Relaxed surfaces of Mo7N6Pd4V (P-6m2)

Miller indices refer to the conventional cell with roughly a = 2.8 Å, c = 29.8 Å. A slab's termination, or an adsorbate's site, needn't be the most stable one. Unless it was free, the lattice is the bulk crystal's, which may come from another functional.

A (0001) slab with H added as an adsorbate (HMo49N42Pd28V7), relaxed in r2SCAN with the first 70 atoms held:
127
Lattice="-1.4188 7.3722 0 -7.0939 2.4574 0 0 0 42.2047" pbc="T T F"
Pd -1.419 0.819 6.042
Pd -5.675 3.277 6.042
Pd -2.838 3.277 6.042
Pd -7.094 5.734 6.042
Pd -4.256 5.734 6.042
Pd -1.419 5.734 6.042
Pd -5.675 8.191 6.042
Mo 0 0 8.187
Mo -4.256 2.457 8.187
Mo -1.419 2.457 8.187
Mo -5.675 4.915 8.187
Mo -2.838 4.915 8.187
Mo -7.094 7.372 8.187
Mo -4.256 7.372 8.187
N -1.419 0.819 9.606
N -5.675 3.277 9.606
N -2.838 3.277 9.606
N -7.094 5.734 9.606
N -4.256 5.734 9.606
N -1.419 5.734 9.606
N -5.675 8.191 9.606
Mo 0 0 11.006
Mo -4.256 2.457 11.006
Mo -1.419 2.457 11.006
Mo -5.675 4.915 11.006
Mo -2.838 4.915 11.006
Mo -7.094 7.372 11.006
Mo -4.256 7.372 11.006
N -1.419 0.819 12.417
N -5.675 3.277 12.417
N -2.838 3.277 12.417
N -7.094 5.734 12.417
N -4.256 5.734 12.417
N -1.419 5.734 12.417
N -5.675 8.191 12.417
V 0 0 13.725
V -4.256 2.457 13.725
V -1.419 2.457 13.725
V -5.675 4.915 13.725
V -2.838 4.915 13.725
V -7.094 7.372 13.725
V -4.256 7.372 13.725
N -1.419 0.819 15.032
N -5.675 3.277 15.032
N -2.838 3.277 15.032
N -7.094 5.734 15.032
N -4.256 5.734 15.032
N -1.419 5.734 15.032
N -5.675 8.191 15.032
Mo 0 0 16.443
Mo -4.256 2.457 16.443
Mo -1.419 2.457 16.443
Mo -5.675 4.915 16.443
Mo -2.838 4.915 16.443
Mo -7.094 7.372 16.443
Mo -4.256 7.372 16.443
N -1.419 0.819 17.844
N -5.675 3.277 17.844
N -2.838 3.277 17.844
N -7.094 5.734 17.844
N -4.256 5.734 17.844
N -1.419 5.734 17.844
N -5.675 8.191 17.844
Mo 0 0 19.256
Mo -4.256 2.457 19.256
Mo -1.419 2.457 19.256
Mo -5.675 4.915 19.256
Mo -2.838 4.915 19.256
Mo -7.094 7.372 19.256
Mo -4.256 7.372 19.256
Pd -1.419 0.819 21.411
Pd -5.675 3.276 21.411
Pd -2.838 3.277 21.411
Pd -7.094 5.734 21.411
Pd -4.256 5.734 21.411
Pd -1.419 5.734 21.411
Pd -5.675 8.191 21.411
Pd -2.837 1.638 23.731
Pd -7.094 4.096 23.731
Pd -4.256 4.096 23.731
Pd -1.419 4.096 23.731
Pd -5.675 6.553 23.731
Pd -2.837 6.553 23.731
Pd -7.094 9.011 23.731
Mo 0 0 25.886
Mo -4.256 2.457 25.886
Mo -1.419 2.458 25.886
Mo -5.676 4.915 25.885
Mo -2.838 4.915 25.886
Mo -7.094 7.373 25.885
Mo -4.256 7.372 25.885
N -2.837 1.638 27.281
N -7.094 4.096 27.285
N -4.257 4.095 27.281
N -1.419 4.097 27.281
N -5.675 6.553 27.282
N -2.837 6.553 27.285
N -7.094 9.011 27.285
Mo 0 0 28.703
Mo -4.257 2.458 28.7
Mo -1.419 2.457 28.7
Mo -5.677 4.914 28.699
Mo -2.837 4.915 28.7
Mo -7.093 7.374 28.699
Mo -4.255 7.371 28.699
N -2.839 1.636 30.105
N -7.094 4.094 30.117
N -4.257 4.098 30.105
N -1.416 4.095 30.105
N -5.675 6.553 30.103
N -2.836 6.554 30.117
N -7.095 9.011 30.117
Mo 0 0 31.515
Mo -4.251 2.464 31.515
Mo -1.427 2.459 31.515
Mo -5.667 4.923 31.51
Mo -2.835 4.907 31.515
Mo -7.092 7.361 31.51
Mo -4.267 7.376 31.51
Pd -2.851 1.638 33.655
Pd -7.099 4.097 33.687
Pd -4.25 4.107 33.655
Pd -1.412 4.084 33.655
Pd -2.837 6.548 33.687
Pd -5.675 6.553 33.657
Pd -7.09 9.014 33.687
H 0 0 34.523

A (0001) slab with H added as an adsorbate (HMo49N42Pd28V7), relaxed in r2SCAN with the first 56 atoms held:
127
Lattice="-1.4188 7.3722 0 -7.0939 2.4574 0 0 0 42.2047" pbc="T T F"
Pd -2.838 1.638 6.041
Pd -7.094 4.096 6.041
Pd -4.256 4.096 6.041
Pd -1.419 4.096 6.041
Pd -5.675 6.553 6.041
Pd -2.838 6.553 6.041
Pd -7.094 9.01 6.041
Mo 0 0 8.187
Mo -4.256 2.457 8.187
Mo -1.419 2.457 8.187
Mo -5.675 4.915 8.187
Mo -2.838 4.915 8.187
Mo -7.094 7.372 8.187
Mo -4.256 7.372 8.187
N -2.838 1.638 9.593
N -7.094 4.096 9.593
N -4.256 4.096 9.593
N -1.419 4.096 9.593
N -5.675 6.553 9.593
N -2.838 6.553 9.593
N -7.094 9.01 9.593
Mo 0 0 11.007
Mo -4.256 2.457 11.007
Mo -1.419 2.457 11.007
Mo -5.675 4.915 11.007
Mo -2.838 4.915 11.007
Mo -7.094 7.372 11.007
Mo -4.256 7.372 11.007
N -2.838 1.638 12.42
N -7.094 4.096 12.42
N -4.256 4.096 12.42
N -1.419 4.096 12.42
N -5.675 6.553 12.42
N -2.838 6.553 12.42
N -7.094 9.01 12.42
Mo 0 0 13.821
Mo -4.256 2.457 13.821
Mo -1.419 2.457 13.821
Mo -5.675 4.915 13.821
Mo -2.838 4.915 13.821
Mo -7.094 7.372 13.821
Mo -4.256 7.372 13.821
Pd -2.838 1.638 15.973
Pd -7.094 4.096 15.973
Pd -4.256 4.096 15.973
Pd -1.419 4.096 15.973
Pd -5.675 6.553 15.973
Pd -2.838 6.553 15.973
Pd -7.094 9.01 15.973
Pd -1.419 0.819 18.295
Pd -5.675 3.277 18.295
Pd -2.838 3.277 18.295
Pd -7.094 5.734 18.295
Pd -4.256 5.734 18.295
Pd -1.419 5.734 18.295
Pd -5.675 8.191 18.295
Mo -4.256 2.457 20.45
Mo -1.419 2.457 20.45
Mo -5.675 4.915 20.45
Mo -2.838 4.915 20.45
Mo -7.094 7.372 20.45
Mo -4.256 7.372 20.45
Mo 0 0 20.45
N -1.419 0.819 21.859
N -5.675 3.276 21.859
N -2.838 3.277 21.859
N -7.094 5.734 21.859
N -4.256 5.734 21.859
N -1.419 5.734 21.859
N -5.675 8.191 21.859
Mo 0 0 23.26
Mo -4.256 2.457 23.259
Mo -1.419 2.457 23.259
Mo -5.675 4.915 23.259
Mo -2.838 4.915 23.259
Mo -7.094 7.372 23.259
Mo -4.256 7.372 23.259
N -1.419 0.819 24.669
N -5.675 3.277 24.669
N -2.838 3.277 24.669
N -7.094 5.734 24.668
N -4.257 5.734 24.668
N -1.419 5.734 24.669
N -5.675 8.191 24.668
V 0 0 25.976
V -4.256 2.457 25.975
V -1.418 2.458 25.975
V -5.675 4.915 25.975
V -2.838 4.915 25.975
V -7.094 7.372 25.975
V -4.257 7.372 25.975
N -1.419 0.819 27.286
N -5.675 3.277 27.286
N -2.838 3.277 27.283
N -7.094 5.734 27.282
N -4.256 5.734 27.282
N -1.418 5.734 27.286
N -5.675 8.191 27.282
Mo 0 0 28.696
Mo -4.258 2.459 28.693
Mo -1.419 2.455 28.693
Mo -5.676 4.914 28.694
Mo -2.835 4.915 28.693
Mo -7.094 7.373 28.694
Mo -4.256 7.372 28.694
N -1.418 0.818 30.095
N -5.677 3.276 30.095
N -2.838 3.277 30.082
N -7.096 5.735 30.083
N -4.256 5.731 30.083
N -1.418 5.735 30.095
N -5.673 8.193 30.083
Mo 0 0 31.506
Mo -4.245 2.453 31.502
Mo -1.421 2.469 31.502
Mo -5.678 4.923 31.506
Mo -2.847 4.907 31.502
Mo -7.086 7.37 31.506
Mo -4.262 7.366 31.506
Pd -2.838 3.277 33.646
Pd -7.1 5.745 33.645
Pd -4.263 5.723 33.645
Pd -5.662 8.191 33.645
Pd -1.423 0.816 33.677
Pd -5.676 3.282 33.677
Pd -1.414 5.732 33.677
H 0 0 34.508

A (0001) slab with H added as an adsorbate (HMo49N42Pd28V7), relaxed in r2SCAN with the first 70 atoms held:
127
Lattice="-1.4188 7.3722 0 -7.0939 2.4574 0 0 0 42.2047" pbc="T T F"
Pd -1.419 0.819 6.042
Pd -5.675 3.277 6.042
Pd -2.838 3.277 6.042
Pd -7.094 5.734 6.042
Pd -4.256 5.734 6.042
Pd -1.419 5.734 6.042
Pd -5.675 8.191 6.042
Mo 0 0 8.187
Mo -4.256 2.457 8.187
Mo -1.419 2.457 8.187
Mo -5.675 4.915 8.187
Mo -2.838 4.915 8.187
Mo -7.094 7.372 8.187
Mo -4.256 7.372 8.187
N -1.419 0.819 9.606
N -5.675 3.277 9.606
N -2.838 3.277 9.606
N -7.094 5.734 9.606
N -4.256 5.734 9.606
N -1.419 5.734 9.606
N -5.675 8.191 9.606
Mo 0 0 11.006
Mo -4.256 2.457 11.006
Mo -1.419 2.457 11.006
Mo -5.675 4.915 11.006
Mo -2.838 4.915 11.006
Mo -7.094 7.372 11.006
Mo -4.256 7.372 11.006
N -1.419 0.819 12.417
N -5.675 3.277 12.417
N -2.838 3.277 12.417
N -7.094 5.734 12.417
N -4.256 5.734 12.417
N -1.419 5.734 12.417
N -5.675 8.191 12.417
V 0 0 13.725
V -4.256 2.457 13.725
V -1.419 2.457 13.725
V -5.675 4.915 13.725
V -2.838 4.915 13.725
V -7.094 7.372 13.725
V -4.256 7.372 13.725
N -1.419 0.819 15.032
N -5.675 3.277 15.032
N -2.838 3.277 15.032
N -7.094 5.734 15.032
N -4.256 5.734 15.032
N -1.419 5.734 15.032
N -5.675 8.191 15.032
Mo 0 0 16.443
Mo -4.256 2.457 16.443
Mo -1.419 2.457 16.443
Mo -5.675 4.915 16.443
Mo -2.838 4.915 16.443
Mo -7.094 7.372 16.443
Mo -4.256 7.372 16.443
N -1.419 0.819 17.844
N -5.675 3.277 17.844
N -2.838 3.277 17.844
N -7.094 5.734 17.844
N -4.256 5.734 17.844
N -1.419 5.734 17.844
N -5.675 8.191 17.844
Mo 0 0 19.256
Mo -4.256 2.457 19.256
Mo -1.419 2.457 19.256
Mo -5.675 4.915 19.256
Mo -2.838 4.915 19.256
Mo -7.094 7.372 19.256
Mo -4.256 7.372 19.256
Pd -1.419 0.819 21.411
Pd -5.675 3.277 21.411
Pd -2.837 3.276 21.411
Pd -7.094 5.734 21.411
Pd -4.256 5.734 21.411
Pd -1.419 5.734 21.411
Pd -5.675 8.191 21.411
Pd -2.837 1.638 23.73
Pd -7.094 4.096 23.73
Pd -4.256 4.096 23.73
Pd -1.419 4.095 23.73
Pd -5.675 6.553 23.73
Pd -2.837 6.554 23.73
Pd -7.094 9.011 23.73
Mo 0 0 25.885
Mo -4.255 2.457 25.884
Mo -1.419 2.457 25.885
Mo -5.676 4.914 25.884
Mo -2.838 4.916 25.884
Mo -7.094 7.372 25.884
Mo -4.256 7.372 25.885
N -2.836 1.638 27.285
N -7.095 4.095 27.285
N -4.256 4.096 27.279
N -1.42 4.097 27.28
N -5.676 6.552 27.28
N -2.838 6.555 27.285
N -7.092 9.011 27.28
Mo -4.256 2.457 28.697
Mo -1.417 2.457 28.701
Mo -5.675 4.915 28.697
Mo -2.837 4.915 28.697
Mo -7.094 7.372 28.695
Mo -4.256 7.374 28.701
Mo -1.42 7.371 28.701
N -2.838 1.64 30.121
N -7.093 4.095 30.121
N -4.256 4.096 30.089
N -1.413 4.093 30.102
N -5.676 6.56 30.102
N -2.839 6.552 30.121
N -7.099 9.007 30.102
Mo -4.272 2.469 31.508
Mo -1.416 2.472 31.512
Mo -5.657 4.922 31.508
Mo -2.84 4.895 31.508
Mo -7.094 7.372 31.521
Mo -4.271 7.367 31.512
Mo -8.501 9.82 31.512
Pd -2.822 1.633 33.675
Pd -7.107 4.085 33.675
Pd -4.256 4.096 33.654
Pd -1.422 4.118 33.657
Pd -5.693 6.539 33.657
Pd -2.84 6.57 33.675
Pd -7.073 9.002 33.657
H -1.419 0.819 34.578

A (0001) slab with H added as an adsorbate (HMo49N42Pd28V7), relaxed in r2SCAN with the first 70 atoms held:
127
Lattice="-1.4188 7.3722 0 -7.0939 2.4574 0 0 0 42.2047" pbc="T T F"
Pd -1.419 0.819 6.042
Pd -5.675 3.277 6.042
Pd -2.838 3.277 6.042
Pd -7.094 5.734 6.042
Pd -4.256 5.734 6.042
Pd -1.419 5.734 6.042
Pd -5.675 8.191 6.042
Mo 0 0 8.187
Mo -4.256 2.457 8.187
Mo -1.419 2.457 8.187
Mo -5.675 4.915 8.187
Mo -2.838 4.915 8.187
Mo -7.094 7.372 8.187
Mo -4.256 7.372 8.187
N -1.419 0.819 9.606
N -5.675 3.277 9.606
N -2.838 3.277 9.606
N -7.094 5.734 9.606
N -4.256 5.734 9.606
N -1.419 5.734 9.606
N -5.675 8.191 9.606
Mo 0 0 11.006
Mo -4.256 2.457 11.006
Mo -1.419 2.457 11.006
Mo -5.675 4.915 11.006
Mo -2.838 4.915 11.006
Mo -7.094 7.372 11.006
Mo -4.256 7.372 11.006
N -1.419 0.819 12.417
N -5.675 3.277 12.417
N -2.838 3.277 12.417
N -7.094 5.734 12.417
N -4.256 5.734 12.417
N -1.419 5.734 12.417
N -5.675 8.191 12.417
V 0 0 13.725
V -4.256 2.457 13.725
V -1.419 2.457 13.725
V -5.675 4.915 13.725
V -2.838 4.915 13.725
V -7.094 7.372 13.725
V -4.256 7.372 13.725
N -1.419 0.819 15.032
N -5.675 3.277 15.032
N -2.838 3.277 15.032
N -7.094 5.734 15.032
N -4.256 5.734 15.032
N -1.419 5.734 15.032
N -5.675 8.191 15.032
Mo 0 0 16.443
Mo -4.256 2.457 16.443
Mo -1.419 2.457 16.443
Mo -5.675 4.915 16.443
Mo -2.838 4.915 16.443
Mo -7.094 7.372 16.443
Mo -4.256 7.372 16.443
N -1.419 0.819 17.844
N -5.675 3.277 17.844
N -2.838 3.277 17.844
N -7.094 5.734 17.844
N -4.256 5.734 17.844
N -1.419 5.734 17.844
N -5.675 8.191 17.844
Mo 0 0 19.256
Mo -4.256 2.457 19.256
Mo -1.419 2.457 19.256
Mo -5.675 4.915 19.256
Mo -2.838 4.915 19.256
Mo -7.094 7.372 19.256
Mo -4.256 7.372 19.256
Pd -1.419 0.819 21.412
Pd -5.675 3.277 21.412
Pd -2.838 3.276 21.412
Pd -7.094 5.734 21.412
Pd -4.257 5.734 21.412
Pd -1.419 5.734 21.412
Pd -5.675 8.191 21.412
Pd -2.837 1.638 23.732
Pd -7.094 4.096 23.734
Pd -4.256 4.096 23.733
Pd -1.419 4.096 23.733
Pd -5.676 6.553 23.732
Pd -2.838 6.553 23.733
Pd -7.094 9.011 23.732
Mo 0 0.001 25.888
Mo -4.255 2.457 25.888
Mo -1.418 2.457 25.888
Mo -5.676 4.914 25.888
Mo -2.838 4.915 25.889
Mo -7.095 7.374 25.888
Mo -4.257 7.371 25.888
N -2.836 1.636 27.285
N -7.094 4.096 27.292
N -4.256 4.094 27.285
N -1.418 4.097 27.285
N -5.678 6.553 27.285
N -2.839 6.553 27.285
N -7.093 9.013 27.285
Mo -4.253 2.458 28.701
Mo -1.418 2.459 28.705
Mo -5.674 4.913 28.705
Mo -2.838 4.915 28.703
Mo -7.096 7.375 28.701
Mo -4.258 7.369 28.701
Mo -1.421 7.372 28.705
N -2.839 1.633 30.107
N -7.094 4.096 30.138
N -4.252 4.09 30.11
N -1.416 4.103 30.11
N -5.679 6.557 30.107
N -2.845 6.552 30.11
N -7.089 9.012 30.107
Mo -4.253 2.453 31.522
Mo -1.449 2.479 31.509
Mo -5.642 4.93 31.509
Mo -2.838 4.915 31.539
Mo -1.422 7.335 31.509
Mo -7.092 7.378 31.522
Mo -4.262 7.371 31.522
Pd -7.094 4.096 33.635
Pd -2.831 1.636 33.671
Pd -4.262 4.096 33.675
Pd -1.416 4.091 33.675
Pd -5.681 6.548 33.671
Pd -2.835 6.558 33.675
Pd -7.095 9.017 33.671
H -7.094 4.096 35.224

A (0001) slab with S added as an adsorbate (Mo49N42Pd28SV7), relaxed in r2SCAN with the first 56 atoms held:
127
Lattice="-1.4188 7.3722 0 -7.0939 2.4574 0 0 0 42.2047" pbc="T T F"
Pd -2.838 1.638 6.041
Pd -7.094 4.096 6.041
Pd -4.256 4.096 6.041
Pd -1.419 4.096 6.041
Pd -5.675 6.553 6.041
Pd -2.838 6.553 6.041
Pd -7.094 9.01 6.041
Mo 0 0 8.187
Mo -4.256 2.457 8.187
Mo -1.419 2.457 8.187
Mo -5.675 4.915 8.187
Mo -2.838 4.915 8.187
Mo -7.094 7.372 8.187
Mo -4.256 7.372 8.187
N -2.838 1.638 9.593
N -7.094 4.096 9.593
N -4.256 4.096 9.593
N -1.419 4.096 9.593
N -5.675 6.553 9.593
N -2.838 6.553 9.593
N -7.094 9.01 9.593
Mo 0 0 11.007
Mo -4.256 2.457 11.007
Mo -1.419 2.457 11.007
Mo -5.675 4.915 11.007
Mo -2.838 4.915 11.007
Mo -7.094 7.372 11.007
Mo -4.256 7.372 11.007
N -2.838 1.638 12.42
N -7.094 4.096 12.42
N -4.256 4.096 12.42
N -1.419 4.096 12.42
N -5.675 6.553 12.42
N -2.838 6.553 12.42
N -7.094 9.01 12.42
Mo 0 0 13.821
Mo -4.256 2.457 13.821
Mo -1.419 2.457 13.821
Mo -5.675 4.915 13.821
Mo -2.838 4.915 13.821
Mo -7.094 7.372 13.821
Mo -4.256 7.372 13.821
Pd -2.838 1.638 15.973
Pd -7.094 4.096 15.973
Pd -4.256 4.096 15.973
Pd -1.419 4.096 15.973
Pd -5.675 6.553 15.973
Pd -2.838 6.553 15.973
Pd -7.094 9.01 15.973
Pd -1.419 0.819 18.295
Pd -5.675 3.277 18.295
Pd -2.838 3.277 18.295
Pd -7.094 5.734 18.295
Pd -4.256 5.734 18.295
Pd -1.419 5.734 18.295
Pd -5.675 8.191 18.295
Mo 0 0 20.451
Mo -4.257 2.457 20.451
Mo -1.419 2.457 20.451
Mo -5.675 4.915 20.451
Mo -2.838 4.915 20.451
Mo -7.094 7.373 20.451
Mo -4.256 7.372 20.451
N -1.419 0.819 21.86
N -5.675 3.276 21.86
N -2.838 3.276 21.86
N -7.094 5.734 21.86
N -4.256 5.734 21.859
N -1.419 5.734 21.86
N -5.675 8.192 21.86
Mo 0 0 23.261
Mo -4.257 2.457 23.261
Mo -1.419 2.457 23.26
Mo -5.675 4.915 23.26
Mo -2.838 4.915 23.26
Mo -7.094 7.372 23.261
Mo -4.256 7.372 23.26
N -1.418 0.819 24.67
N -5.675 3.277 24.671
N -2.838 3.276 24.67
N -7.094 5.734 24.67
N -4.256 5.734 24.667
N -1.419 5.734 24.671
N -5.675 8.191 24.671
V 0 0.001 25.979
V -4.256 2.457 25.979
V -1.419 2.457 25.976
V -5.676 4.915 25.976
V -2.838 4.914 25.976
V -7.094 7.372 25.979
V -4.256 7.372 25.976
N -1.42 0.82 27.285
N -5.675 3.276 27.288
N -2.836 3.277 27.285
N -7.094 5.732 27.285
N -4.256 5.734 27.278
N -1.418 5.734 27.288
N -5.676 8.192 27.288
Mo -4.259 2.456 28.698
Mo -1.419 2.457 28.695
Mo -5.676 4.911 28.691
Mo -2.834 4.916 28.691
Mo -7.094 7.375 28.698
Mo -4.26 7.375 28.691
Mo -8.51 9.828 28.698
N -1.41 0.821 30.089
N -5.675 3.272 30.102
N -2.841 3.269 30.089
N -7.099 5.741 30.089
N -4.256 5.734 30.058
N -1.415 5.736 30.102
N -5.679 8.193 30.102
Mo -0.024 0.018 31.524
Mo -4.229 2.469 31.524
Mo -1.419 2.457 31.508
Mo -5.664 4.949 31.495
Mo -2.873 4.907 31.495
Mo -7.098 7.343 31.524
Mo -4.232 7.346 31.495
Pd -1.453 0.826 33.666
Pd -5.68 3.243 33.669
Pd -2.815 3.303 33.666
Pd -7.082 5.701 33.666
Pd -4.256 5.734 33.663
Pd -1.388 5.747 33.669
Pd -5.702 8.212 33.669
S -7.094 9.01 35.381

A (0001) slab with S added as an adsorbate (Mo49N42Pd28SV7), relaxed in r2SCAN with the first 56 atoms held:
127
Lattice="-1.4188 7.3722 0 -7.0939 2.4574 0 0 0 42.2047" pbc="T T F"
Pd -2.838 1.638 6.041
Pd -7.094 4.096 6.041
Pd -4.256 4.096 6.041
Pd -1.419 4.096 6.041
Pd -5.675 6.553 6.041
Pd -2.838 6.553 6.041
Pd -7.094 9.01 6.041
Mo 0 0 8.187
Mo -4.256 2.457 8.187
Mo -1.419 2.457 8.187
Mo -5.675 4.915 8.187
Mo -2.838 4.915 8.187
Mo -7.094 7.372 8.187
Mo -4.256 7.372 8.187
N -2.838 1.638 9.593
N -7.094 4.096 9.593
N -4.256 4.096 9.593
N -1.419 4.096 9.593
N -5.675 6.553 9.593
N -2.838 6.553 9.593
N -7.094 9.01 9.593
Mo 0 0 11.007
Mo -4.256 2.457 11.007
Mo -1.419 2.457 11.007
Mo -5.675 4.915 11.007
Mo -2.838 4.915 11.007
Mo -7.094 7.372 11.007
Mo -4.256 7.372 11.007
N -2.838 1.638 12.42
N -7.094 4.096 12.42
N -4.256 4.096 12.42
N -1.419 4.096 12.42
N -5.675 6.553 12.42
N -2.838 6.553 12.42
N -7.094 9.01 12.42
Mo 0 0 13.821
Mo -4.256 2.457 13.821
Mo -1.419 2.457 13.821
Mo -5.675 4.915 13.821
Mo -2.838 4.915 13.821
Mo -7.094 7.372 13.821
Mo -4.256 7.372 13.821
Pd -2.838 1.638 15.973
Pd -7.094 4.096 15.973
Pd -4.256 4.096 15.973
Pd -1.419 4.096 15.973
Pd -5.675 6.553 15.973
Pd -2.838 6.553 15.973
Pd -7.094 9.01 15.973
Pd -1.419 0.819 18.295
Pd -5.675 3.277 18.295
Pd -2.838 3.277 18.295
Pd -7.094 5.734 18.295
Pd -4.256 5.734 18.295
Pd -1.419 5.734 18.295
Pd -5.675 8.191 18.295
Mo 0 0 20.451
Mo -4.257 2.457 20.45
Mo -1.419 2.457 20.45
Mo -5.675 4.914 20.451
Mo -2.838 4.915 20.45
Mo -7.094 7.372 20.451
Mo -4.256 7.373 20.451
N -1.419 0.819 21.86
N -5.675 3.276 21.86
N -2.838 3.277 21.86
N -7.094 5.733 21.86
N -4.256 5.734 21.86
N -1.419 5.734 21.86
N -5.676 8.192 21.86
Mo 0 0 23.26
Mo -4.256 2.457 23.26
Mo -1.419 2.458 23.26
Mo -5.675 4.915 23.26
Mo -2.838 4.915 23.26
Mo -7.094 7.372 23.26
Mo -4.256 7.372 23.26
N -1.419 0.82 24.671
N -5.675 3.276 24.671
N -2.838 3.277 24.669
N -7.094 5.734 24.669
N -4.256 5.734 24.669
N -1.419 5.734 24.671
N -5.675 8.191 24.669
V 0 0 25.974
V -4.257 2.457 25.977
V -1.418 2.457 25.977
V -5.676 4.915 25.977
V -2.838 4.915 25.977
V -7.094 7.373 25.977
V -4.256 7.372 25.977
N -1.418 0.819 27.287
N -5.676 3.276 27.287
N -2.838 3.277 27.286
N -7.093 5.731 27.28
N -4.255 5.736 27.28
N -1.419 5.735 27.287
N -5.678 8.192 27.28
Mo 0 0 28.688
Mo -4.256 2.455 28.695
Mo -1.417 2.459 28.695
Mo -5.674 4.918 28.695
Mo -2.84 4.915 28.695
Mo -7.092 7.37 28.695
Mo -4.259 7.372 28.695
N -1.419 0.822 30.095
N -5.673 3.276 30.095
N -2.838 3.277 30.089
N -7.095 5.734 30.07
N -4.256 5.733 30.07
N -1.421 5.732 30.095
N -5.675 8.192 30.07
Mo 0 0 31.464
Mo -4.235 2.46 31.517
Mo -1.432 2.475 31.517
Mo -5.653 4.932 31.517
Mo -2.846 4.895 31.517
Mo -7.09 7.345 31.517
Mo -4.282 7.383 31.517
Pd -1.431 0.82 33.664
Pd -5.668 3.287 33.664
Pd -2.838 3.277 33.667
Pd -7.088 5.709 33.658
Pd -1.414 5.723 33.664
Pd -4.237 5.752 33.658
Pd -5.7 8.199 33.658
S 0 0 35.32
